Relaxed crystal structures

Sc8As3Se4 (C2/m), relaxed in r2SCAN:
{"group": "C2/m", "cell": {"a": 10.821, "b": 10.833, "c": 7.646, "beta": 134.86}, "sites": [["Sc", "4g", 0, 0.2448, 0], ["Sc", "4h", 0, 0.2491, 0.5], ["Sc", "4i", 0.2441, 0, 0.4939], ["Sc", "4i", 0.2461, 0, 0.0001], ["As", "2a", 0, 0, 0], ["As", "4f", 0.25, 0.25, 0.5], ["Se", "2b", 0, 0.5, 0], ["Se", "2d", 0, 0.5, 0.5], ["Se", "4e", 0.25, 0.25, 0]]}

Sc4SbS2 (Cmcm), relaxed in r2SCAN:
{"group": "Cmcm", "cell": {"a": 3.814, "b": 12.123, "c": 12.359}, "sites": [["Sc", "4a", 0, 0, 0], ["Sc", "4c", 0, 0.4298, 0.25], ["Sc", "8f", 0, 0.2629, 0.6164], ["Sb", "4c", 0, 0.1079, 0.25], ["S", "8f", 0, 0.367, 0.0582]]}
